Relaxed structures from a DFT study of the reaction O-H* + HfBr4 → O-HfBr3* + HBr (first ligand exchange) on α-cristobalite SiO2(101) with 4.9 single silanols per nm²

They can include metastable forms and reference structures, such as a clean host or a free molecule. Learned potentials proposed many of the starting structures, and made any amorphous part.

A slab (Br4H16HfO64Si32), relaxed in r2SCAN+rVV10 with the first 40 atoms held:
117
Lattice="12.8567 0 0 -2.0524 12.6918 0 0 0 25" pbc="T T F"
H 7.08 2.814 6
H 3.353 5.987 6
H -0.375 9.16 6
H 8.755 12.333 6
H 1.73 0.184 6.474
H 10.859 3.357 6.474
H 7.132 6.53 6.474
H 3.405 9.703 6.474
O 5.86 1.102 7.332
O 2.133 4.275 7.332
O 11.262 7.448 7.332
O 7.535 10.621 7.332
Si 6.589 2.542 7.355
Si 2.862 5.715 7.355
Si -0.866 8.888 7.355
Si 8.264 12.061 7.355
Si 2.254 0.295 7.843
O 9.267 0.518 7.774
Si 11.383 3.467 7.843
O 5.539 3.691 7.774
Si 7.656 6.64 7.843
O 1.812 6.864 7.774
Si 3.929 9.813 7.843
O 10.941 10.037 7.774
O 0 2.816 7.898
O 9.129 5.989 7.898
O 5.402 9.162 7.898
O 1.675 12.335 7.898
Si 5.232 0.017 8.345
O 2.383 1.84 8.29
Si 1.505 3.19 8.345
O 11.512 5.013 8.29
Si 10.634 6.363 8.345
O 7.785 8.186 8.29
Si 6.907 9.536 8.345
O 4.058 11.358 8.29
O 7.806 2.577 8.414
O 4.078 5.75 8.414
O 0.351 8.923 8.414
O 9.481 12.096 8.414
Si 1.647 8.065 8.848
Si 10.783 11.24 8.85
Si 9.104 1.716 8.861
O 10.407 2.671 8.865
Si 5.377 4.893 8.858
O 6.682 5.844 8.863
O 2.953 9.019 8.866
O -0.773 12.196 8.863
O 5.22 0.668 9.822
O 1.523 3.839 9.815
O 10.633 6.985 9.833
O 6.987 10.176 9.82
O 1.418 7.498 10.341
O 8.91 1.141 10.366
O 5.172 4.356 10.37
O 10.622 10.666 10.351
O 0.059 2.168 11.22
O 5.558 8.432 11.15
Si 6.328 9.855 11.247
O 1.739 11.681 11.248
Si 4.582 0.408 11.276
Si 0.845 3.585 11.251
O 9.255 5.291 11.3
Si 10 6.732 11.296
O -0.165 4.793 11.592
O 8.972 7.928 11.65
O 5.257 11.025 11.57
O 3.593 1.604 11.693
Si 9.385 1.305 11.911
Si 5.652 4.539 11.91
Si 1.928 7.679 11.865
Si 11.071 10.887 11.89
O 3.408 7.061 12.018
O 10.874 0.731 12.133
O 7.121 3.919 12.11
O 2.068 9.253 12.242
O -0.316 10.269 12.184
O 5.79 0.334 12.344
O 9.447 2.855 12.342
O 5.762 6.094 12.348
Si 4.938 7.478 12.304
O -1.645 12.453 12.263
Si 12.416 1.135 12.374
O 2.01 3.598 12.364
Si 8.663 4.268 12.421
O 11.186 6.79 12.392
O 7.437 9.876 12.412
Si 1.239 10.62 12.356
Si 5.034 12.158 12.692
O 8.37 0.423 12.838
Si 3.325 2.77 12.799
Si -0.372 5.904 12.759
O 0.912 6.892 12.836
Si 8.793 9.063 12.803
O 10.015 10.12 12.823
O 4.605 3.753 12.857
O 5.117 8.361 13.667
O -0.217 1.831 13.826
O 1.562 11.324 13.837
O 8.802 4.948 13.886
H 4.92 10.291 13.94
O 4.651 11.233 14.059
H 0.676 1.789 14.199
O 2.9 2.146 14.232
O -0.708 5.18 14.171
H -0.367 4.292 14.323
H 9.689 5.03 14.258
O 8.712 8.426 14.278
H 8.243 7.596 14.404
H 4.51 8.187 14.411
H 0.781 11.546 14.371
H 3.606 1.81 14.809
Br 5.801 1.228 15.39
Br 2.732 8.892 15.633
Hf 3.149 11.442 15.737
Br 0.94 11.992 16.815
Br 4.679 11.195 17.643

A slab (Br4H16HfO64Si32), relaxed in r2SCAN+rVV10 with the first 40 atoms held:
117
Lattice="12.8567 0 0 -2.0524 12.6918 0 0 0 25" pbc="T T F"
H 7.08 2.814 6
H 3.353 5.987 6
H -0.375 9.16 6
H 8.755 12.333 6
H 1.73 0.184 6.474
H 10.859 3.357 6.474
H 7.132 6.53 6.474
H 3.405 9.703 6.474
O 5.86 1.102 7.332
O 2.133 4.275 7.332
O 11.262 7.448 7.332
O 7.535 10.621 7.332
Si 6.589 2.542 7.355
Si 2.862 5.715 7.355
Si -0.866 8.888 7.355
Si 8.264 12.061 7.355
Si 2.254 0.295 7.843
O 9.267 0.518 7.774
Si 11.383 3.467 7.843
O 5.539 3.691 7.774
Si 7.656 6.64 7.843
O 1.812 6.864 7.774
Si 3.929 9.813 7.843
O 10.941 10.037 7.774
O 0 2.816 7.898
O 9.129 5.989 7.898
O 5.402 9.162 7.898
O 1.675 12.335 7.898
Si 5.232 0.017 8.345
O 2.383 1.84 8.29
Si 1.505 3.19 8.345
O 11.512 5.013 8.29
Si 10.634 6.363 8.345
O 7.785 8.186 8.29
Si 6.907 9.536 8.345
O 4.058 11.358 8.29
O 7.806 2.577 8.414
O 4.078 5.75 8.414
O 0.351 8.923 8.414
O 9.481 12.096 8.414
Si 9.107 1.719 8.853
O 10.408 2.675 8.864
Si 5.379 4.895 8.856
O 6.682 5.848 8.863
Si 1.649 8.066 8.853
O 2.953 9.02 8.864
Si 10.776 11.236 8.852
O -0.775 12.189 8.865
O 5.227 0.63 9.84
O 1.528 3.821 9.828
O 10.663 7.003 9.823
O 6.953 10.19 9.815
O 10.542 10.653 10.338
O 8.922 1.149 10.355
O 5.196 4.355 10.37
O 1.452 7.501 10.353
O 9.249 5.301 11.233
O 5.503 8.473 11.164
Si 6.283 9.891 11.24
Si 4.574 0.391 11.297
O 0.116 2.126 11.252
Si 0.874 3.558 11.276
Si 10.006 6.734 11.266
O 1.698 11.691 11.293
O -0.158 4.753 11.616
O 8.967 7.92 11.609
O 5.231 11.072 11.582
O 3.613 1.629 11.668
Si 9.42 1.336 11.887
Si 5.683 4.554 11.905
Si 1.934 7.691 11.888
Si 11.049 10.82 11.866
O -0.344 10.167 12.028
O 10.892 0.73 12.116
O 7.154 3.94 12.129
O 3.42 7.096 12.095
O 9.506 2.891 12.303
O 5.796 6.116 12.321
Si 4.958 7.492 12.342
O 2.042 9.25 12.305
O -1.657 12.378 12.262
O 5.772 0.362 12.389
Si 12.444 1.079 12.381
O 2.035 3.597 12.398
Si 8.704 4.289 12.385
O 11.171 6.764 12.387
O 7.422 9.91 12.381
Si 1.169 10.609 12.384
Si 5.056 12.223 12.696
O 8.377 0.507 12.816
Si 3.368 2.772 12.795
Si -0.376 5.89 12.753
O 0.907 6.873 12.832
Si 8.738 9.044 12.757
O 10.008 10.042 12.831
O 4.638 3.771 12.853
O -0.197 1.748 13.848
O 8.924 4.998 13.835
O 5.142 8.303 13.753
O 1.317 11.313 13.833
H 4.837 10.412 14.008
O 4.857 11.383 14.129
H 0.683 1.655 14.235
O 3.015 2.131 14.241
H 9.816 4.934 14.204
O -0.737 5.195 14.179
H 6.008 8.228 14.179
O 8.381 8.323 14.169
H 8.72 7.433 14.318
H -0.3 4.367 14.403
H 1.657 10.808 14.582
H 3.688 1.609 14.691
Br 6.289 1.463 15.533
Br 7.264 11.203 16.202
Br 3.206 10.025 16.422
Hf 4.894 11.888 16.367
Br 4.82 12.417 18.776

A slab (Br4H16HfO64Si32), relaxed in r2SCAN+rVV10 with the first 40 atoms held:
117
Lattice="12.8567 0 0 -2.0524 12.6918 0 0 0 25" pbc="T T F"
H 7.08 2.814 6
H 3.353 5.987 6
H -0.375 9.16 6
H 8.755 12.333 6
H 1.73 0.184 6.474
H 10.859 3.357 6.474
H 7.132 6.53 6.474
H 3.405 9.703 6.474
O 5.86 1.102 7.332
O 2.133 4.275 7.332
O 11.262 7.448 7.332
O 7.535 10.621 7.332
Si 6.589 2.542 7.355
Si 2.862 5.715 7.355
Si -0.866 8.888 7.355
Si 8.264 12.061 7.355
Si 2.254 0.295 7.843
O 9.267 0.518 7.774
Si 11.383 3.467 7.843
O 5.539 3.691 7.774
Si 7.656 6.64 7.843
O 1.812 6.864 7.774
Si 3.929 9.813 7.843
O 10.941 10.037 7.774
O 0 2.816 7.898
O 9.129 5.989 7.898
O 5.402 9.162 7.898
O 1.675 12.335 7.898
Si 5.232 0.017 8.345
O 2.383 1.84 8.29
Si 1.505 3.19 8.345
O 11.512 5.013 8.29
Si 10.634 6.363 8.345
O 7.785 8.186 8.29
Si 6.907 9.536 8.345
O 4.058 11.358 8.29
O 7.806 2.577 8.414
O 4.078 5.75 8.414
O 0.351 8.923 8.414
O 9.481 12.096 8.414
Si 9.103 1.715 8.861
O 10.407 2.671 8.866
Si 5.378 4.893 8.857
O 6.682 5.846 8.863
Si 1.653 8.066 8.851
O 2.952 9.025 8.862
Si 10.78 11.238 8.851
O -0.775 12.194 8.864
O 5.217 0.678 9.818
O 1.5 3.827 9.823
O 10.645 6.986 9.832
O 6.967 10.21 9.803
O 10.598 10.653 10.348
O 8.903 1.138 10.364
O 5.185 4.348 10.367
O 1.478 7.5 10.353
O 5.53 8.463 11.113
Si 6.284 9.892 11.217
O 1.669 11.741 11.228
Si 4.554 0.443 11.265
O 0.04 2.189 11.28
Si 0.832 3.605 11.272
O 9.25 5.291 11.285
Si 9.996 6.73 11.285
O -0.161 4.833 11.609
O 8.959 7.926 11.617
O 5.211 11.049 11.561
O 3.592 1.665 11.67
Si 9.367 1.297 11.913
Si 5.663 4.553 11.905
Si 1.958 7.74 11.883
Si 11.043 10.869 11.889
O 10.852 0.717 12.143
O 7.128 3.931 12.132
O 3.44 7.163 12.132
O 2.064 9.326 12.204
O -0.342 10.26 12.18
O 5.749 0.345 12.345
O 9.446 2.85 12.336
O 5.796 6.116 12.299
Si 4.998 7.511 12.323
Si 1.202 10.669 12.341
O -1.68 12.434 12.254
Si 12.393 1.122 12.401
O 2.005 3.64 12.377
Si 8.677 4.267 12.417
O 11.162 6.807 12.403
O 7.422 9.935 12.359
Si 8.732 9.068 12.746
Si 4.992 12.17 12.7
O 8.336 0.429 12.835
Si 3.326 2.809 12.799
Si -0.364 5.96 12.761
O 0.91 6.957 12.827
O 9.998 10.071 12.828
O 4.602 3.799 12.859
O 5.285 8.346 13.7
O 1.514 11.387 13.811
O -0.248 1.757 13.878
O 8.884 4.959 13.874
H 4.844 10.291 13.962
H 6.157 8.23 14.108
O 4.611 11.243 14.062
H 0.649 1.746 14.237
O 2.912 2.171 14.226
O -0.702 5.278 14.194
O 8.349 8.385 14.17
H 9.758 4.864 14.273
H 8.768 7.553 14.414
H 0.739 11.6 14.359
H -0.138 4.574 14.524
H 3.625 1.826 14.792
Br 5.787 1.235 15.386
Br 2.701 8.947 15.543
Hf 3.085 11.438 15.74
Br 0.86 12.051 16.774
Br 4.572 11.21 17.688

A slab (Br4H16HfO64Si32), relaxed in r2SCAN+rVV10 with the first 40 atoms held:
117
Lattice="12.8567 0 0 -2.0524 12.6918 0 0 0 25" pbc="T T F"
H 7.08 2.814 6
H 3.353 5.987 6
H -0.375 9.16 6
H 8.755 12.333 6
H 1.73 0.184 6.474
H 10.859 3.357 6.474
H 7.132 6.53 6.474
H 3.405 9.703 6.474
O 5.86 1.102 7.332
O 2.133 4.275 7.332
O 11.262 7.448 7.332
O 7.535 10.621 7.332
Si 6.589 2.542 7.355
Si 2.862 5.715 7.355
Si -0.866 8.888 7.355
Si 8.264 12.061 7.355
Si 2.254 0.294 7.843
O 9.266 0.518 7.774
Si 11.383 3.467 7.843
O 5.539 3.691 7.774
Si 7.656 6.64 7.843
O 1.812 6.864 7.774
Si 3.929 9.813 7.843
O 10.942 10.037 7.774
O 0 2.816 7.898
O 9.129 5.989 7.898
O 5.402 9.162 7.898
O 1.675 12.335 7.898
Si 5.232 0.017 8.345
O 2.383 1.84 8.29
Si 1.505 3.19 8.345
O 11.512 5.013 8.29
Si 10.634 6.363 8.345
O 7.785 8.186 8.29
Si 6.907 9.536 8.345
O 4.058 11.358 8.29
O 7.806 2.577 8.414
O 4.078 5.75 8.414
O 0.351 8.923 8.414
O 9.48 12.096 8.414
Si 9.107 1.719 8.853
O 10.408 2.675 8.865
Si 5.379 4.895 8.856
O 6.682 5.848 8.862
Si 1.649 8.066 8.853
O 2.953 9.02 8.864
Si 10.776 11.236 8.852
O -0.775 12.189 8.865
O 5.229 0.63 9.84
O 1.527 3.821 9.829
O 10.66 7.001 9.824
O 6.953 10.192 9.814
O 10.542 10.652 10.338
O 8.922 1.149 10.355
O 5.199 4.355 10.37
O 1.454 7.501 10.354
O 9.249 5.301 11.24
O 5.5 8.477 11.163
Si 6.281 9.894 11.239
Si 4.573 0.394 11.296
O 0.113 2.129 11.255
Si 0.873 3.56 11.278
Si 10.004 6.734 11.268
O 1.694 11.696 11.293
O -0.156 4.757 11.619
O 8.965 7.921 11.609
O 5.229 11.075 11.582
O 3.613 1.635 11.664
Si 9.421 1.336 11.887
Si 5.684 4.558 11.905
Si 1.935 7.694 11.889
Si 11.048 10.82 11.866
O -0.344 10.167 12.029
O 10.892 0.729 12.116
O 7.154 3.942 12.136
O 3.42 7.099 12.1
O 9.504 2.889 12.306
O 5.797 6.12 12.318
Si 4.958 7.495 12.342
O 2.044 9.254 12.303
O -1.657 12.379 12.26
O 5.77 0.363 12.39
Si 12.444 1.079 12.382
O 2.034 3.596 12.402
Si 8.704 4.288 12.391
O 11.171 6.769 12.387
O 7.42 9.913 12.38
Si 1.168 10.612 12.383
Si 5.054 12.226 12.696
O 8.377 0.506 12.814
Si 3.37 2.775 12.794
Si -0.376 5.895 12.755
O 0.907 6.879 12.834
Si 8.736 9.046 12.756
O 10.007 10.043 12.832
O 4.637 3.777 12.853
O 8.927 4.993 13.843
O 5.147 8.306 13.754
O 1.318 11.316 13.832
O -0.198 1.742 13.851
H 4.835 10.416 14.013
O 4.857 11.388 14.13
H 0.682 1.648 14.239
O 3.028 2.13 14.241
H 9.821 4.932 14.207
O -0.741 5.204 14.181
H 6.016 8.232 14.176
O 8.376 8.327 14.168
H 8.723 7.442 14.325
H -0.289 4.389 14.422
H 1.657 10.81 14.581
H 3.712 1.62 14.69
Br 6.334 1.487 15.526
Br 7.267 11.214 16.213
Br 3.21 10.04 16.424
Hf 4.898 11.902 16.367
Br 4.805 12.436 18.775

A slab (H16O64Si32), relaxed in r2SCAN+rVV10 with the first 40 atoms held:
112
Lattice="12.8567 0 0 -2.0524 12.6918 0 0 0 25" pbc="T T F"
H 7.08 2.814 6
H 3.353 5.987 6
H -0.375 9.16 6
H 8.755 12.333 6
H 1.73 0.184 6.474
H 10.859 3.357 6.474
H 7.132 6.53 6.474
H 3.405 9.703 6.474
O 5.86 1.102 7.332
O 2.133 4.275 7.332
O 11.262 7.448 7.332
O 7.535 10.621 7.332
Si 6.589 2.542 7.355
Si 2.862 5.715 7.355
Si -0.866 8.888 7.355
Si 8.264 12.061 7.355
Si 2.254 0.294 7.843
O 9.266 0.518 7.774
Si 11.383 3.467 7.843
O 5.539 3.691 7.774
Si 7.656 6.64 7.843
O 1.812 6.864 7.774
Si 3.929 9.813 7.843
O 10.942 10.037 7.774
O 0 2.816 7.898
O 9.129 5.989 7.898
O 5.402 9.162 7.898
O 1.675 12.335 7.898
Si 5.232 0.017 8.345
O 2.383 1.84 8.29
Si 1.505 3.19 8.345
O 11.512 5.013 8.29
Si 10.634 6.363 8.345
O 7.785 8.186 8.29
Si 6.907 9.536 8.345
O 4.058 11.358 8.29
O 7.806 2.577 8.414
O 4.078 5.75 8.414
O 0.351 8.923 8.414
O 9.48 12.096 8.414
Si 1.646 8.064 8.849
Si 9.106 1.72 8.855
O 10.408 2.674 8.864
Si 5.377 4.893 8.855
O 6.68 5.847 8.865
O 2.954 9.014 8.866
Si 10.782 11.239 8.853
O -0.774 12.195 8.862
O 5.261 0.655 9.825
O 1.538 3.835 9.821
O 10.653 7.006 9.822
O 6.931 10.143 9.841
O 1.401 7.489 10.338
O 8.918 1.156 10.358
O 5.179 4.339 10.362
O 10.604 10.672 10.353
O 0.072 2.163 11.213
O 9.193 5.346 11.235
O 1.789 11.648 11.232
Si 4.598 0.388 11.266
Si 0.86 3.577 11.255
Si 9.985 6.761 11.266
O 5.464 8.517 11.303
Si 6.288 9.915 11.3
O 3.562 1.581 11.603
O -0.16 4.78 11.59
O 8.975 7.97 11.611
O 5.285 11.141 11.618
Si 9.394 1.37 11.894
Si 5.644 4.52 11.903
Si 1.905 7.665 11.863
Si 11.082 10.888 11.886
O 3.373 7.013 12.015
O 10.867 0.762 12.136
O 7.124 3.927 12.131
O -0.302 10.275 12.13
O 9.503 2.936 12.275
O 5.733 6.076 12.342
O 2.055 9.222 12.267
O -1.656 12.455 12.261
O 5.758 0.422 12.394
Si 12.415 1.137 12.365
O 2.017 3.581 12.386
Si 8.668 4.313 12.375
O 11.151 6.763 12.386
Si 4.886 7.45 12.37
O 7.442 9.917 12.429
Si 1.25 10.619 12.373
Si 3.33 2.708 12.745
Si -0.397 5.89 12.747
O 8.345 0.585 12.844
O 4.604 3.702 12.837
O 0.879 6.883 12.839
Si 8.789 9.081 12.785
O 10.026 10.121 12.83
Si 5.035 12.265 12.757
O -0.214 1.847 13.817
O 8.86 5.014 13.835
O 5.013 8.193 13.817
O 1.485 11.308 13.832
H 0.685 1.791 14.17
O 2.976 1.99 14.163
H 9.762 5.023 14.184
O -0.741 5.15 14.155
H 8.545 7.415 14.248
O 8.655 8.371 14.229
H 2.393 11.274 14.164
O 4.691 11.549 14.179
H 3.336 1.11 14.318
H -0.435 4.242 14.264
H 5.127 10.71 14.362
H 4.917 7.66 14.609

A slab (Br3H15HfO64Si32), relaxed in r2SCAN+rVV10 with the first 40 atoms held:
115
Lattice="12.8567 0 0 -2.0524 12.6918 0 0 0 25" pbc="T T F"
H 7.08 2.814 6
H 3.353 5.987 6
H -0.375 9.16 6
H 8.755 12.333 6
H 1.73 0.184 6.474
H 10.859 3.357 6.474
H 7.132 6.53 6.474
H 3.405 9.703 6.474
O 5.86 1.102 7.332
O 2.133 4.275 7.332
O 11.262 7.448 7.332
O 7.535 10.621 7.332
Si 6.589 2.542 7.355
Si 2.862 5.715 7.355
Si -0.866 8.888 7.355
Si 8.264 12.061 7.355
Si 2.254 0.295 7.843
O 9.267 0.518 7.774
Si 11.383 3.467 7.843
O 5.539 3.691 7.774
Si 7.656 6.64 7.843
O 1.812 6.864 7.774
Si 3.929 9.813 7.843
O 10.941 10.037 7.774
O 0 2.816 7.898
O 9.129 5.989 7.898
O 5.402 9.162 7.898
O 1.675 12.335 7.898
Si 5.232 0.017 8.345
O 2.383 1.84 8.29
Si 1.505 3.19 8.345
O 11.512 5.013 8.29
Si 10.634 6.363 8.345
O 7.785 8.186 8.29
Si 6.907 9.536 8.345
O 4.058 11.358 8.29
O 7.806 2.577 8.414
O 4.078 5.75 8.414
O 0.351 8.923 8.414
O 9.481 12.096 8.414
Si 1.644 8.062 8.845
Si 9.105 1.718 8.858
O 10.408 2.673 8.865
Si 5.378 4.896 8.857
O 6.682 5.847 8.863
O 2.951 9.016 8.867
Si 10.784 11.238 8.854
O -0.774 12.198 8.861
O 5.224 0.659 9.829
O 1.526 3.835 9.818
O 10.648 6.999 9.825
O 6.967 10.166 9.827
O 1.397 7.458 10.32
O 8.909 1.155 10.365
O 5.186 4.369 10.375
O 10.628 10.664 10.356
O 0.063 2.158 11.218
O 5.498 8.481 11.197
Si 4.567 0.412 11.28
Si 0.844 3.577 11.25
O 9.233 5.312 11.253
Si 9.995 6.745 11.275
Si 6.309 9.883 11.264
O 1.727 11.689 11.257
O -0.181 4.777 11.582
O 8.968 7.941 11.619
O 5.27 11.085 11.581
O 3.583 1.622 11.681
Si 1.905 7.647 11.839
Si 9.388 1.341 11.905
Si 5.655 4.567 11.916
Si 11.083 10.878 11.899
O 3.383 7.016 11.995
O 10.866 0.748 12.135
O 7.126 3.957 12.143
O 2.052 9.213 12.202
O -0.305 10.264 12.185
O 9.465 2.896 12.322
Si 4.891 7.486 12.32
O -1.658 12.446 12.266
O 5.764 0.38 12.376
Si 12.415 1.128 12.373
O 2.002 3.601 12.372
Si 8.676 4.303 12.401
O 5.752 6.123 12.36
O 11.165 6.776 12.389
O 7.431 9.887 12.419
Si 1.257 10.607 12.373
Si -0.393 5.886 12.747
Si 5.032 12.217 12.698
O 8.353 0.501 12.843
Si 3.331 2.785 12.792
O 0.895 6.868 12.83
Si 8.784 9.059 12.789
O 10.011 10.111 12.821
O 4.607 3.774 12.854
O 5.002 8.369 13.691
O -0.221 1.837 13.823
O 1.669 11.216 13.818
O 8.875 5.013 13.853
H 4.955 10.439 14.085
O 4.656 11.369 14.096
H 0.647 1.724 14.234
O 2.958 2.167 14.241
H 9.773 5.017 14.21
O -0.738 5.153 14.155
O 8.654 8.368 14.239
H -0.397 4.261 14.293
H 8.516 7.416 14.279
H 4.624 8.06 14.521
H 3.67 1.964 14.864
Hf 2.709 11.602 15.38
Br 5.795 1.211 15.694
Br 3.581 9.524 16.484
Br 0.804 12.016 16.917

A slab (Br3H15HfO64Si32), relaxed in r2SCAN+rVV10 with the first 40 atoms held:
115
Lattice="12.8567 0 0 -2.0524 12.6918 0 0 0 25" pbc="T T F"
H 7.08 2.814 6
H 3.353 5.987 6
H -0.375 9.16 6
H 8.755 12.333 6
H 1.73 0.184 6.474
H 10.859 3.357 6.474
H 7.132 6.53 6.474
H 3.405 9.703 6.474
O 5.86 1.102 7.332
O 2.133 4.275 7.332
O 11.262 7.448 7.332
O 7.535 10.621 7.332
Si 6.589 2.542 7.355
Si 2.862 5.715 7.355
Si -0.866 8.888 7.355
Si 8.264 12.061 7.355
Si 2.254 0.295 7.843
O 9.267 0.518 7.774
Si 11.383 3.467 7.843
O 5.539 3.691 7.774
Si 7.656 6.64 7.843
O 1.812 6.864 7.774
Si 3.929 9.813 7.843
O 10.941 10.037 7.774
O 0 2.816 7.898
O 9.129 5.989 7.898
O 5.402 9.162 7.898
O 1.675 12.335 7.898
Si 5.232 0.017 8.345
O 2.383 1.84 8.29
Si 1.505 3.19 8.345
O 11.512 5.013 8.29
Si 10.634 6.363 8.345
O 7.785 8.186 8.29
Si 6.907 9.536 8.345
O 4.058 11.358 8.29
O 7.806 2.577 8.414
O 4.078 5.75 8.414
O 0.351 8.923 8.414
O 9.481 12.096 8.414
Si 1.65 8.064 8.849
Si 9.104 1.718 8.857
O 10.407 2.673 8.865
Si 5.379 4.895 8.854
O 6.681 5.849 8.863
O 2.951 9.022 8.864
Si 10.782 11.237 8.856
O -0.776 12.196 8.862
O 5.217 0.666 9.825
O 1.511 3.828 9.823
O 10.649 7 9.826
O 6.948 10.196 9.813
O 1.453 7.465 10.334
O 8.904 1.145 10.359
O 5.197 4.343 10.361
O 10.616 10.657 10.356
O 5.471 8.514 11.17
Si 6.264 9.923 11.239
Si 4.543 0.451 11.274
O 0.043 2.182 11.26
Si 0.832 3.598 11.263
O 9.221 5.329 11.263
Si 9.987 6.758 11.272
O 1.682 11.74 11.262
O -0.18 4.815 11.586
O 8.959 7.96 11.603
O 5.226 11.118 11.57
O 3.573 1.679 11.655
Si 9.381 1.338 11.898
Si 5.672 4.571 11.895
Si 1.934 7.697 11.862
Si 11.069 10.871 11.9
O 10.852 0.734 12.137
O 3.413 7.099 12.102
O 7.133 3.946 12.151
O 2.054 9.271 12.189
O -0.321 10.265 12.192
O 9.479 2.897 12.295
O 5.803 6.138 12.273
Si 4.951 7.504 12.336
O -1.677 12.441 12.259
O 5.736 0.424 12.374
Si 12.398 1.123 12.389
O 1.993 3.636 12.383
Si 8.684 4.298 12.402
O 11.15 6.803 12.396
O 7.404 9.944 12.382
Si 1.235 10.648 12.38
Si -0.388 5.932 12.744
Si 8.731 9.087 12.748
Si 4.997 12.249 12.695
O 8.331 0.519 12.837
Si 3.332 2.826 12.785
O 4.604 3.821 12.846
O 0.891 6.921 12.824
O 9.997 10.09 12.827
O 5.159 8.276 13.761
O 1.634 11.263 13.822
O -0.244 1.792 13.856
O 8.914 4.981 13.862
H 4.896 10.494 14.138
O 4.605 11.424 14.095
O 2.989 2.189 14.231
H 9.811 4.92 14.218
O -0.735 5.215 14.162
H 6.019 8.165 14.189
O 8.375 8.381 14.167
H 0.61 1.647 14.283
H -0.292 4.386 14.373
H 8.778 7.529 14.365
H 3.71 2.049 14.864
Hf 2.642 11.712 15.396
Br 5.806 1.287 15.711
Br 3.528 9.706 16.553
Br 0.69 12.202 16.854

A slab (Br3H15HfO64Si32), relaxed in r2SCAN+rVV10 with the first 40 atoms held:
115
Lattice="12.8567 0 0 -2.0524 12.6918 0 0 0 25" pbc="T T F"
H 7.08 2.814 6
H 3.353 5.987 6
H -0.375 9.16 6
H 8.755 12.333 6
H 1.73 0.184 6.474
H 10.859 3.357 6.474
H 7.132 6.53 6.474
H 3.405 9.703 6.474
O 5.86 1.102 7.332
O 2.133 4.275 7.332
O 11.262 7.448 7.332
O 7.535 10.621 7.332
Si 6.589 2.542 7.355
Si 2.862 5.715 7.355
Si -0.866 8.888 7.355
Si 8.264 12.061 7.355
Si 2.254 0.295 7.843
O 9.267 0.518 7.774
Si 11.383 3.467 7.843
O 5.539 3.691 7.774
Si 7.656 6.64 7.843
O 1.812 6.864 7.774
Si 3.929 9.813 7.843
O 10.941 10.037 7.774
O 0 2.816 7.898
O 9.129 5.989 7.898
O 5.402 9.162 7.898
O 1.675 12.335 7.898
Si 5.232 0.017 8.345
O 2.383 1.84 8.29
Si 1.505 3.19 8.345
O 11.512 5.013 8.29
Si 10.634 6.363 8.345
O 7.785 8.186 8.29
Si 6.907 9.536 8.345
O 4.058 11.358 8.29
O 7.806 2.577 8.414
O 4.078 5.75 8.414
O 0.351 8.923 8.414
O 9.481 12.096 8.414
Si 9.106 1.719 8.857
O 10.407 2.676 8.863
Si 5.379 4.896 8.857
O 6.682 5.849 8.862
Si 1.653 8.065 8.852
O 2.952 9.024 8.862
Si 10.774 11.237 8.851
O -0.775 12.187 8.864
O 5.237 0.634 9.84
O 1.509 3.825 9.829
O 10.659 7.011 9.818
O 6.958 10.166 9.817
O 1.494 7.476 10.349
O 10.526 10.658 10.337
O 8.92 1.16 10.361
O 5.192 4.382 10.379
O 9.164 5.369 11.225
Si 9.953 6.784 11.244
Si 6.235 10.001 11.236
Si 4.563 0.458 11.295
O 0.055 2.185 11.276
Si 0.834 3.605 11.276
O 5.389 8.614 11.267
O 1.615 11.801 11.306
O 5.259 11.262 11.445
O 8.933 8.003 11.535
O 3.633 1.739 11.605
O -0.179 4.824 11.599
Si 9.368 1.383 11.905
Si 5.642 4.624 11.919
Si 1.899 7.755 11.894
Si 11.001 10.857 11.87
O -0.394 10.208 12.061
O 10.839 0.785 12.174
O 7.104 4.011 12.193
O 3.372 7.182 12.246
O 2.006 9.338 12.184
O -1.714 12.421 12.242
O 9.462 2.954 12.269
O 5.756 6.201 12.296
O 5.714 0.399 12.433
Si 12.397 1.126 12.401
O 1.991 3.644 12.407
Si 8.665 4.348 12.391
O 11.095 6.803 12.387
Si 4.916 7.567 12.405
O 7.375 9.987 12.38
Si 1.121 10.678 12.36
Si -0.427 5.957 12.736
Si 8.683 9.093 12.71
Si 5.02 12.254 12.707
O 8.304 0.602 12.843
Si 3.34 2.829 12.768
O 0.827 6.975 12.814
O 9.957 10.08 12.836
O 4.574 3.872 12.869
O 8.929 5.053 13.836
O 1.319 11.343 13.828
O -0.207 1.766 13.874
O 5.243 8.293 13.88
O 4.86 11.306 14.003
H 6.189 8.219 14.126
O 8.279 8.307 14.078
H 0.698 1.719 14.21
O 3.001 2.103 14.181
H 9.832 4.991 14.18
O -0.775 5.261 14.164
H 8.668 7.441 14.248
H -0.275 4.484 14.432
H 3.55 1.37 14.477
H 1.255 10.763 14.597
Hf 4.428 10.049 15.39
Br 2.422 8.516 15.451
Br 6.399 9.376 16.722
Br 3.44 11.743 16.924
